Relaxed structures from a DFT study of these cases:
- an O vacancy near the interface of amorphous HfO2 on amorphous In3GaZn2O8
- an O vacancy with added 2 H near the interface of amorphous HfO2 on amorphous In3GaZn2O8

They can include metastable forms and reference structures, such as a clean host or a free molecule. Learned potentials proposed many of the starting structures, and made any amorphous part.

A periodic cell (Ga10H2Hf40In30O159Zn20), relaxed in r2SCAN:
261
Lattice="11 0 0 0 11 0 0 0 26.6804" pbc="T T T"
O 4.315 5.714 0.317
In 1.726 9.251 0.291
O 5.072 10.966 0.489
Ga 0.819 4.073 0.742
O 3.478 8.238 0.713
O 10.472 5.36 0.858
In 9.608 1.815 0.952
Zn 5.046 1.842 1.065
O 0.424 7.735 1.105
O 6.969 5.275 1.415
Zn 6.898 7.376 1.422
O 8.851 7.32 1.541
O 7.416 9.634 1.465
In 9.618 9.362 1.805
O 0.533 2.603 1.878
O 0.7 10.172 1.913
O 1.917 5.016 2.01
In 4.842 9.487 1.974
In 1.814 0.946 2.105
In 3.658 6.465 2.116
Zn 7.229 0.364 2.337
In 8.862 5.251 2.306
O 3.535 2.153 2.378
Ga 0.74 6.446 2.421
O 9.235 0.379 2.469
O 6.367 2.214 2.52
Zn 5.921 4.08 2.48
O 9.094 3.182 2.723
O 5.385 7.581 2.746
O 3.129 10.395 2.954
Zn 3.006 3.759 3.34
O 2.13 7.313 3.307
O 4.574 4.985 3.476
O 5.791 10.652 3.552
O 10.511 5.848 3.651
Zn 4.31 0.888 3.761
In 1.566 9.221 3.777
Zn 7.744 2.398 3.94
In 10.939 3.424 3.95
O 10.281 9.042 3.891
O 0.701 1.283 4.185
O 7.877 5.604 4.206
In 9.977 0.098 4.515
In 5.769 6.554 4.654
In 9.246 7.347 4.691
O 8.023 0.658 4.927
O 1.83 3.794 4.879
O 7.279 8.051 4.929
In 6.659 9.914 5.349
O 3.536 1.402 5.4
O 7.029 3.07 5.633
O 9.76 3.645 5.646
O 3.872 6.861 5.738
Ga 8.063 4.633 5.823
O 1.897 9.161 5.841
In 1.558 1.462 6.147
In 2.594 5.236 6.211
O 6.295 5.446 6.343
O 4.758 9.708 6.386
O 10.756 0.12 6.504
O 9.902 7.986 6.563
Ga 3.424 8.412 6.591
Ga 4.246 0.445 6.797
Zn 5.465 3.563 6.801
In 7.643 1.439 6.914
Zn 0.32 9.233 6.95
O 7.5 10.366 7.228
O 5.574 1.554 7.393
O 8.781 5.354 7.425
O 0.979 5.549 7.445
O 3.779 4.139 7.482
In 10.511 4.012 7.671
O 2.727 0.472 7.826
O 0.826 2.346 7.946
Ga 9.135 7.092 7.926
O 9.047 2.328 8.113
Zn 6.466 6.017 8.134
O 2.986 8.096 8.422
In 10.332 0.609 8.535
O 6.359 4.052 8.79
O 7.537 7.568 8.763
O 0.531 9.769 8.877
Zn 1.361 6.634 8.985
In 7.042 9.683 9.095
Zn 2.131 2.083 9.34
O 10.373 7.012 9.301
Zn 5.398 1.278 9.355
In 2.638 10.01 9.352
In 4.359 4.448 9.491
O 4.874 10.368 9.641
O 9.085 10.015 9.749
O 7.247 1.177 9.767
In 7.998 3.309 9.797
O 10.005 4.238 9.838
O 5.32 6.406 9.751
O 4.007 2.443 9.888
O 2.691 5.595 10.195
Ga 10.53 8.771 10.25
O 10.411 1.231 10.519
In 3.678 7.435 10.48
O 1.337 7.874 10.701
O 2.315 0.482 10.772
Ga 9.778 5.891 10.817
In 6.985 7.067 10.997
O 6.615 9.106 11.144
In 8.532 0.528 11.247
O 1.677 2.991 11.202
O 7.961 5.236 11.229
O 9.141 7.63 11.357
In 10.625 3.039 11.631
Ga 5.102 10.092 11.579
O 3.519 9.075 11.737
Zn 0.711 0.339 11.766
In 3.57 1.903 11.884
O 8.488 2.666 11.877
In 2.104 4.826 12.091
O 10.861 9.627 12.055
O 4.119 4.01 12.181
O 10.881 5.22 12.203
O 5.455 0.852 12.285
O 5.414 6.761 12.528
In 1.463 8.313 12.751
Zn 8.081 4.247 12.928
O 8.094 10.633 13.039
In 9.199 8.743 13.124
O 10.926 1.455 13.164
Ga 5.075 5.125 13.208
O 2.311 6.449 13.455
O 2.888 1.141 13.735
H 6.466 4.237 13.678
O 5.272 9.806 13.735
O 10.772 7.529 13.92
O 1.259 3.891 13.965
Zn 5.883 7.97 13.989
Hf 6.46 0.329 14.147
O 7.753 7.718 14.124
O 9.196 4.639 14.415
Hf 0.096 5.617 14.383
Zn 3.427 10.325 14.358
H 4.243 1.917 14.453
Zn 9.851 0.691 14.703
Hf 1.233 2.036 14.704
O 2.287 8.762 14.702
O 4.41 5.26 14.948
O 5.1 2 14.966
O 8.144 0.39 15.389
Hf 3.121 6.97 15.371
O 0.552 10.947 15.385
Zn 8.373 6.734 15.588
O 10.464 2.427 15.664
O 4.901 7.949 15.687
Hf 5.777 3.969 15.874
O 1.557 5.816 15.955
O 7.442 2.795 16.223
O 5.894 10.882 16.185
O 2.523 2.378 16.27
O 10.057 5.948 16.253
O 3.148 10.7 16.308
Hf 9.268 3.859 16.402
O 6.91 5.499 16.356
Hf 1.373 9.724 16.695
Hf 4.314 1.146 16.98
O 7.641 7.953 17.053
Hf 5.812 8.964 17.183
Hf 7.786 0.906 17.297
O 2.5 7.846 17.298
O 4.729 3.411 17.372
O 10.8 8.304 17.371
O 0.107 4.097 17.611
Hf 0.655 6.439 17.702
O 9.491 10.704 17.655
Hf 1.967 3.326 17.932
O 9.201 2.108 18.212
O 8.59 4.665 18.156
Hf 9.043 8.83 18.336
O 5.97 1.311 18.356
Hf 7.087 6.067 18.357
O 5.318 7.464 18.435
O 4.496 9.996 18.482
O 7.23 10.053 18.499
O 1.297 10.684 18.474
O 3.368 1.909 18.703
O 2.186 5.163 18.749
O 0.886 2.132 19.134
Hf 10.476 0.576 19.24
O 5.95 4.875 19.324
Hf 10.004 3.691 19.435
Hf 3.597 8.189 19.391
Hf 5.263 3.039 19.503
O 10.664 5.876 19.495
O 8.352 7.214 19.494
O 1.476 7.721 19.727
O 10.009 9.508 19.99
Hf 5.912 10.735 20.046
Hf 2.493 0.697 20.126
O 6.841 2.498 20.535
O 3.621 6.615 20.65
O 4.523 1.06 20.741
O 9.805 1.952 20.686
O 8.655 4.535 20.678
Hf 1.515 5.781 20.658
O 2.709 9.723 20.722
O 5.071 9.072 20.881
O 0.625 0.192 21.01
O 0.441 4.007 21.036
O 4.259 3.715 21.138
Hf 9.291 6.349 21.159
Hf 0.695 9.081 21.201
O 7.351 10.669 21.373
O 2.279 1.946 21.73
O 0.101 6.987 21.874
Hf 7.518 3.522 22.049
Hf 0.282 2.151 22.111
O 8.036 7.612 22.092
Hf 4.39 5.519 22.227
O 6.398 5.213 22.387
O 2.254 5.645 22.53
Hf 3.909 9.137 22.604
Hf 4.148 2.166 22.67
Hf 8.216 9.531 22.666
O 1.968 8.57 22.808
O 10.231 9.392 22.786
O 8.84 5.325 23.048
O 4.17 0.041 23.105
O 6.195 2.369 23.24
O 8.944 2.595 23.264
O 4.818 7.371 23.251
O 4.035 4.066 23.616
O 0.591 0.679 23.724
O 0.46 3.262 23.81
Hf 7.248 6.593 23.815
Hf 1.352 6.879 23.842
O 7.269 8.654 24.248
O 8.628 10.917 24.229
O 3.227 1.855 24.563
Hf 9.741 4.198 24.555
Hf 7.531 1.683 24.673
Hf 10.51 10.236 24.706
O 3.767 9.185 24.833
O 6.132 0.182 24.896
O 10.928 5.907 24.877
O 5.752 5.786 24.998
O 2.806 6.297 25.029
O 0.595 8.495 25.235
Hf 4.118 0.111 25.262
Hf 1.177 1.87 25.29
O 8.021 3.515 25.44
O 8.415 6.255 25.456
Hf 3.851 4.286 25.594
Hf 4.483 7.369 25.612
Hf 7.27 9.888 26.083
O 10.839 0.538 26.205
O 10.581 3.086 26.165
O 9.281 9.136 26.195
O 5.286 3.113 26.327
O 2.145 3.516 26.268
Zn 6.737 4.65 26.304
Hf 10.03 7.106 26.348
O 2.377 0.292 26.467
O 6.061 8.258 26.53
O 7.927 0.955 26.608

A periodic cell (Ga10H2Hf40In30O159Zn20), relaxed in r2SCAN:
261
Lattice="11 0 0 0 11 0 0 0 26.6804" pbc="T T T"
O 4.321 5.71 0.314
In 1.724 9.253 0.287
O 5.062 10.97 0.488
Ga 0.821 4.073 0.739
O 3.478 8.239 0.707
In 9.604 1.821 0.948
O 10.477 5.365 0.864
Zn 5.037 1.848 1.061
O 0.421 7.741 1.103
O 6.964 5.281 1.416
Zn 6.896 7.384 1.421
O 8.849 7.322 1.538
O 7.415 9.632 1.458
In 9.614 9.367 1.801
O 0.529 2.607 1.88
O 0.697 10.177 1.909
O 1.917 5.017 2.006
In 4.834 9.492 1.972
In 1.807 0.951 2.115
In 3.654 6.467 2.108
Zn 7.223 0.37 2.315
In 8.857 5.254 2.304
O 3.529 2.158 2.375
Ga 0.733 6.445 2.415
O 9.23 0.384 2.468
O 6.361 2.22 2.515
Zn 5.917 4.087 2.482
O 9.087 3.186 2.721
O 5.379 7.586 2.741
O 3.124 10.399 2.957
Zn 3.001 3.762 3.341
O 2.124 7.314 3.302
O 4.567 4.99 3.476
O 5.792 10.659 3.543
O 10.505 5.852 3.65
Zn 4.312 0.894 3.757
In 1.556 9.221 3.767
Zn 7.735 2.398 3.937
In 10.928 3.43 3.948
O 10.273 9.049 3.887
O 0.697 1.289 4.186
O 7.866 5.61 4.202
In 9.972 0.105 4.516
In 5.759 6.563 4.65
In 9.238 7.351 4.685
O 8.018 0.665 4.929
O 1.819 3.801 4.878
O 7.271 8.056 4.926
In 6.655 9.921 5.344
O 3.542 1.434 5.39
O 7.015 3.074 5.628
O 9.745 3.65 5.643
O 3.862 6.876 5.733
Ga 8.046 4.64 5.818
O 1.877 9.17 5.829
In 1.557 1.487 6.147
In 2.582 5.252 6.203
O 6.277 5.454 6.342
O 4.745 9.728 6.364
O 10.747 0.14 6.505
O 9.88 8.006 6.557
Ga 3.411 8.434 6.57
Ga 4.246 0.467 6.784
Zn 5.449 3.566 6.787
In 7.631 1.444 6.916
Zn 0.303 9.247 6.944
O 7.483 10.373 7.229
O 5.565 1.567 7.411
O 8.763 5.373 7.413
O 0.96 5.564 7.428
O 3.763 4.142 7.469
In 10.494 4.025 7.662
O 2.722 0.49 7.801
Ga 9.096 7.118 7.913
O 0.819 2.365 7.951
O 9.033 2.34 8.114
Zn 6.452 6.028 8.134
O 2.967 8.124 8.4
In 10.328 0.623 8.54
O 6.347 4.065 8.781
O 7.505 7.592 8.765
O 0.519 9.776 8.869
Zn 1.309 6.638 8.973
In 7.026 9.72 9.112
O 10.327 7.03 9.287
In 2.624 10.044 9.334
Zn 5.376 1.282 9.377
Zn 2.12 2.104 9.357
In 4.346 4.445 9.474
O 4.858 10.364 9.649
O 7.234 1.16 9.768
In 7.978 3.315 9.785
O 9.986 4.267 9.828
O 5.313 6.402 9.772
O 9.073 10.027 9.757
O 4 2.456 9.919
O 2.678 5.6 10.161
Ga 10.515 8.79 10.248
In 3.649 7.452 10.401
O 10.402 1.237 10.52
O 2.292 0.514 10.738
O 1.283 7.839 10.684
Ga 9.765 5.922 10.813
In 6.977 7.101 11.001
O 1.667 3.019 11.2
O 7.948 5.27 11.233
O 6.603 9.13 11.175
In 8.525 0.544 11.264
O 9.14 7.66 11.372
In 10.611 3.058 11.587
Ga 5.063 10.089 11.603
O 3.469 9.057 11.692
Zn 0.732 0.388 11.817
O 8.455 2.698 11.847
In 3.554 1.907 11.933
In 2.087 4.865 12.06
O 10.876 9.662 12.051
O 4.091 4.018 12.198
O 10.868 5.23 12.203
O 5.415 0.856 12.285
O 5.433 6.75 12.579
In 1.465 8.34 12.714
Zn 8.152 4.28 12.909
In 9.209 8.793 13.132
O 8.127 10.703 13.091
O 10.843 1.534 13.151
Ga 5.141 5.087 13.153
O 2.276 6.478 13.469
O 2.638 1 13.598
H 6.479 4.281 13.719
O 5.19 9.809 13.694
O 10.779 7.557 13.913
O 1.335 3.921 13.977
Zn 5.898 8.022 13.98
O 7.763 7.785 14.146
Hf 6.376 0.368 14.196
O 9.204 4.692 14.418
Hf 0.132 5.657 14.37
Zn 3.393 10.387 14.357
Zn 9.754 0.744 14.644
Hf 1.207 2.031 14.685
O 2.227 8.828 14.707
H 3.429 4.525 14.803
O 4.227 5.085 14.915
O 5.299 1.986 15.053
O 8.068 0.462 15.433
Hf 3.053 7.123 15.402
O 0.448 10.977 15.386
Zn 8.368 6.721 15.564
O 10.45 2.448 15.651
O 4.911 7.848 15.673
Hf 5.886 3.823 15.883
O 1.59 5.826 15.96
O 5.786 10.739 16.133
O 2.524 2.465 16.21
O 10.095 5.98 16.241
O 6.886 5.494 16.295
O 3.067 10.775 16.305
O 7.551 2.837 16.359
Hf 9.338 3.914 16.407
Hf 1.303 9.786 16.69
Hf 4.34 1.199 16.846
O 7.651 7.923 17.058
Hf 5.821 8.922 17.183
Hf 7.828 0.927 17.349
O 2.47 7.897 17.278
O 4.741 3.421 17.355
O 10.791 8.31 17.385
O 0.128 4.108 17.614
Hf 0.665 6.45 17.71
O 9.5 10.695 17.682
Hf 1.994 3.33 17.927
O 8.624 4.688 18.155
O 5.963 1.285 18.293
O 9.243 2.091 18.271
Hf 7.088 6.043 18.326
O 5.304 7.404 18.42
Hf 9.037 8.816 18.353
O 4.508 9.915 18.491
O 7.225 10.032 18.482
O 1.279 10.697 18.486
O 3.378 1.893 18.646
O 2.202 5.169 18.744
O 0.901 2.14 19.138
Hf 10.482 0.574 19.271
O 5.984 4.827 19.304
Hf 10.035 3.692 19.449
Hf 3.619 8.174 19.401
Hf 5.268 3.004 19.483
O 10.677 5.882 19.497
O 8.336 7.196 19.494
O 1.495 7.717 19.72
O 10.009 9.491 20.008
Hf 5.9 10.7 20.023
Hf 2.504 0.696 20.093
O 6.855 2.456 20.507
O 4.53 1.048 20.707
O 9.827 1.96 20.723
O 8.673 4.523 20.68
Hf 1.53 5.783 20.662
O 3.63 6.592 20.66
O 2.719 9.724 20.718
O 5.077 9.041 20.887
O 0.642 0.188 21.018
O 0.466 4.011 21.036
O 4.29 3.7 21.132
Hf 9.294 6.347 21.156
Hf 0.707 9.079 21.201
O 7.348 10.642 21.344
O 2.301 1.943 21.707
O 0.109 6.987 21.87
Hf 7.519 3.499 22.022
Hf 0.317 2.149 22.116
O 8.042 7.612 22.089
Hf 4.402 5.505 22.232
O 6.412 5.201 22.377
O 2.261 5.639 22.537
Hf 3.913 9.131 22.606
Hf 4.157 2.156 22.662
Hf 8.222 9.532 22.657
O 1.976 8.563 22.806
O 10.238 9.394 22.787
O 8.851 5.333 23.047
O 4.182 0.037 23.095
O 6.198 2.359 23.228
O 8.924 2.603 23.274
O 4.826 7.364 23.253
O 4.036 4.052 23.612
O 0.602 0.677 23.725
O 0.457 3.26 23.812
Hf 7.254 6.589 23.807
Hf 1.353 6.873 23.842
O 7.276 8.653 24.24
O 8.627 10.921 24.224
O 3.227 1.847 24.553
Hf 9.734 4.198 24.553
Hf 7.526 1.689 24.676
Hf 10.509 10.238 24.702
O 3.772 9.182 24.827
O 6.132 0.18 24.896
O 10.931 5.904 24.881
O 5.753 5.777 24.989
O 2.808 6.293 25.03
O 0.596 8.495 25.231
Hf 4.119 0.109 25.258
Hf 1.179 1.867 25.295
O 8.028 3.51 25.462
O 8.416 6.249 25.454
Hf 3.854 4.283 25.59
Hf 4.487 7.364 25.605
Hf 7.273 9.884 26.074
O 10.834 0.541 26.203
O 10.586 3.091 26.167
O 9.282 9.136 26.19
O 5.29 3.106 26.315
O 2.151 3.511 26.27
Zn 6.737 4.654 26.304
Hf 10.03 7.107 26.345
O 2.373 0.29 26.459
O 6.063 8.255 26.52
O 7.925 0.949 26.61

A periodic cell (Ga10H2Hf40In30O159Zn20, charge +2), relaxed in r2SCAN:
261
Lattice="11 0 0 0 11 0 0 0 26.6804" pbc="T T T"
O 4.335 5.736 0.335
In 1.726 9.253 0.283
O 5.078 10.992 0.523
O 3.475 8.254 0.738
Ga 0.838 4.075 0.75
O 10.51 5.385 0.903
In 9.632 1.82 0.957
Zn 5.056 1.865 1.073
O 0.411 7.774 1.133
O 6.992 5.292 1.43
Zn 6.909 7.387 1.434
O 7.43 9.637 1.486
O 8.86 7.33 1.593
In 9.629 9.377 1.804
O 0.573 2.607 1.914
O 0.713 10.193 1.936
In 1.867 0.944 2.024
O 1.937 5.03 2.009
In 4.858 9.493 1.973
In 3.659 6.49 2.121
Zn 7.221 0.401 2.264
In 8.878 5.252 2.321
O 3.56 2.154 2.407
Ga 0.736 6.447 2.413
O 9.239 0.393 2.482
O 6.399 2.248 2.516
Zn 5.918 4.101 2.457
O 9.13 3.188 2.753
O 5.387 7.595 2.775
O 3.136 10.4 2.965
Zn 3.017 3.78 3.308
O 2.123 7.312 3.319
O 4.591 5.001 3.481
O 5.8 10.688 3.55
O 10.518 5.876 3.668
Zn 4.284 0.874 3.795
In 1.571 9.224 3.755
Zn 7.751 2.395 3.941
O 10.289 9.068 3.909
In 10.974 3.409 3.961
O 0.694 1.285 4.238
O 7.899 5.616 4.225
In 9.97 0.114 4.51
In 5.777 6.558 4.658
In 9.248 7.357 4.666
O 1.852 3.853 4.838
O 8.027 0.663 4.94
O 7.288 8.064 4.925
In 6.653 9.925 5.325
O 3.512 1.361 5.444
O 7.054 3.068 5.643
O 9.789 3.64 5.646
O 3.867 6.867 5.744
Ga 8.086 4.626 5.824
O 1.891 9.182 5.827
In 1.548 1.327 6.188
In 2.608 5.232 6.208
O 6.308 5.448 6.335
O 4.76 9.695 6.371
O 10.72 0.07 6.513
O 9.912 7.944 6.547
Ga 3.411 8.418 6.597
Ga 4.248 0.416 6.843
Zn 5.484 3.557 6.804
In 7.643 1.429 6.927
Zn 0.318 9.194 6.955
O 7.489 10.355 7.208
O 5.576 1.547 7.383
O 8.794 5.325 7.431
O 3.804 4.152 7.474
O 1.005 5.528 7.456
In 10.537 3.99 7.669
O 2.723 0.388 7.857
O 0.835 2.303 7.931
Ga 9.146 7.065 7.918
O 9.069 2.307 8.096
Zn 6.467 6.002 8.128
O 2.99 8.075 8.419
In 10.325 0.578 8.548
O 7.548 7.553 8.742
O 6.365 4.027 8.78
O 0.528 9.746 8.87
Zn 1.397 6.646 8.982
In 7.039 9.667 9.073
Zn 2.118 2.035 9.348
O 10.392 6.999 9.283
Zn 5.419 1.293 9.363
In 2.643 9.938 9.431
In 4.361 4.427 9.496
O 4.923 10.378 9.597
O 7.272 1.179 9.739
O 5.334 6.38 9.733
O 9.077 10.012 9.725
In 8.018 3.305 9.782
O 10.017 4.221 9.82
O 3.997 2.426 9.866
O 2.699 5.589 10.194
Ga 10.519 8.76 10.242
O 10.41 1.221 10.516
In 3.726 7.367 10.574
O 1.345 7.887 10.695
O 2.297 0.479 10.768
Ga 9.789 5.879 10.795
In 6.998 7.053 10.988
O 6.62 9.083 11.114
In 8.531 0.527 11.244
O 1.672 2.984 11.182
O 7.97 5.228 11.2
O 9.148 7.624 11.328
In 10.626 3.027 11.643
O 3.524 9.12 11.607
Ga 5.132 10.104 11.551
Zn 0.704 0.332 11.783
In 3.566 1.902 11.875
O 8.486 2.665 11.855
O 10.835 9.622 12.038
O 4.125 4.015 12.135
In 2.094 4.807 12.093
O 5.461 0.861 12.246
O 10.876 5.211 12.182
O 5.341 6.78 12.466
In 1.413 8.292 12.75
Zn 8.072 4.244 12.913
O 8.065 10.61 13.013
In 9.168 8.729 13.109
O 10.91 1.447 13.164
Ga 5.054 5.136 13.188
O 2.334 6.454 13.407
H 6.461 4.279 13.632
O 2.882 1.144 13.718
O 5.251 9.811 13.683
O 1.243 3.881 13.944
O 10.739 7.511 13.9
O 7.717 7.644 14.047
Zn 5.855 7.974 13.962
Hf 6.446 0.332 14.145
H 4.234 1.917 14.441
O 9.191 4.609 14.399
Hf 0.065 5.597 14.378
Zn 3.417 10.332 14.36
O 2.285 8.761 14.648
Zn 9.852 0.688 14.734
Hf 1.228 2.026 14.712
O 5.097 2.001 14.943
O 4.402 5.261 14.925
O 8.132 0.374 15.372
Hf 3.107 6.978 15.353
O 0.558 10.946 15.376
Zn 8.338 6.737 15.576
O 10.464 2.427 15.668
O 4.891 7.957 15.663
Hf 5.765 3.965 15.865
O 1.533 5.822 15.922
O 7.431 2.785 16.207
O 10.029 5.942 16.235
O 5.875 10.876 16.162
O 2.52 2.379 16.267
O 3.138 10.694 16.3
Hf 9.25 3.854 16.407
O 6.901 5.49 16.354
Hf 1.361 9.724 16.713
Hf 4.302 1.143 16.983
O 7.633 7.96 17.032
Hf 5.798 8.962 17.176
Hf 7.778 0.905 17.291
O 2.473 7.853 17.261
O 4.73 3.408 17.367
O 10.785 8.301 17.367
O 0.096 4.107 17.607
Hf 0.64 6.434 17.685
O 9.484 10.708 17.651
Hf 1.956 3.329 17.932
O 9.188 2.113 18.207
O 8.579 4.666 18.161
Hf 9.032 8.832 18.334
O 5.965 1.31 18.35
Hf 7.073 6.065 18.356
O 5.304 7.463 18.424
O 4.487 10.002 18.478
O 7.218 10.053 18.489
O 1.288 10.688 18.477
O 3.361 1.914 18.704
O 2.175 5.17 18.739
O 0.875 2.138 19.135
Hf 10.464 0.581 19.243
O 5.945 4.874 19.333
Hf 9.996 3.699 19.437
Hf 3.603 8.194 19.409
Hf 5.258 3.038 19.505
O 10.659 5.887 19.495
O 8.335 7.219 19.491
O 1.485 7.732 19.73
O 10.007 9.509 19.987
Hf 5.906 10.736 20.044
Hf 2.486 0.703 20.132
O 6.833 2.491 20.542
O 4.517 1.059 20.746
O 9.794 1.963 20.69
O 8.655 4.543 20.693
Hf 1.512 5.791 20.655
O 3.62 6.609 20.654
O 2.702 9.734 20.738
O 5.056 9.069 20.88
O 0.614 0.204 21.014
O 0.44 4.012 21.038
O 4.266 3.713 21.152
Hf 9.285 6.363 21.154
Hf 0.689 9.087 21.203
O 7.339 10.662 21.379
O 2.278 1.949 21.74
O 0.098 6.997 21.875
Hf 7.512 3.52 22.049
Hf 0.28 2.161 22.105
O 8.031 7.622 22.104
Hf 4.389 5.518 22.233
O 6.399 5.218 22.402
O 2.252 5.649 22.536
Hf 3.9 9.147 22.61
Hf 4.149 2.167 22.676
Hf 8.205 9.538 22.681
O 1.96 8.578 22.822
O 10.22 9.405 22.797
O 4.189 0.044 23.124
O 8.847 5.341 23.068
O 6.197 2.373 23.265
O 8.934 2.605 23.282
O 4.802 7.384 23.268
O 4.034 4.068 23.631
O 0.593 0.683 23.732
O 0.453 3.264 23.823
Hf 7.258 6.594 23.82
Hf 1.355 6.879 23.843
O 7.268 8.653 24.275
O 8.62 10.921 24.262
O 3.222 1.846 24.574
Hf 9.739 4.207 24.559
Hf 7.53 1.699 24.692
Hf 10.512 10.247 24.705
O 6.135 0.191 24.929
O 10.933 5.915 24.9
O 3.747 9.2 24.861
O 5.757 5.803 25.009
O 2.807 6.306 25.052
O 0.592 8.503 25.249
Hf 4.128 0.12 25.276
Hf 1.18 1.89 25.281
O 8.043 3.514 25.481
O 8.416 6.26 25.489
Hf 3.86 4.309 25.606
Hf 4.486 7.383 25.611
Hf 7.281 9.887 26.092
O 10.854 0.553 26.217
O 10.599 3.111 26.198
O 9.291 9.144 26.223
O 2.168 3.511 26.289
Zn 6.757 4.678 26.307
O 5.298 3.142 26.353
Hf 10.037 7.114 26.359
O 2.392 0.309 26.522
O 6.044 8.284 26.571
O 7.929 0.96 26.653
